Relaxed structures from a DFT study of gaseous IrHF2; name: difluorohydridoiridium

They can include metastable forms and fragments. An ion may have rearranged or come apart. Learned potentials proposed many of the starting structures.

The neutral form of IrHF2 (2 F, 1 H and 1 Ir atoms, triplet), relaxed in ωB97X-D3(BJ):
4
pbc="F F F"
Ir 0.078 -0.154 0.255
H -0.312 0.622 -1.024
F -1.552 0.074 1.079
F 1.786 -0.542 -0.31

The cation of IrHF2 (2 F, 1 H and 1 Ir atoms, charge +1, quartet), relaxed in ωB97X-D3(BJ):
4
pbc="F F F"
Ir 0.099 -0.122 0.292
H -0.364 0.45 -1.071
F -1.505 0.137 1.072
F 1.77 -0.465 -0.293

The anion of IrHF2 (2 F, 1 H and 1 Ir atoms, charge -1, doublet), relaxed in ωB97X-D3(BJ):
4
pbc="F F F"
Ir 0.104 -0.085 0.286
H -0.401 0.326 -1.104
F -1.631 0.206 1.151
F 1.928 -0.447 -0.332
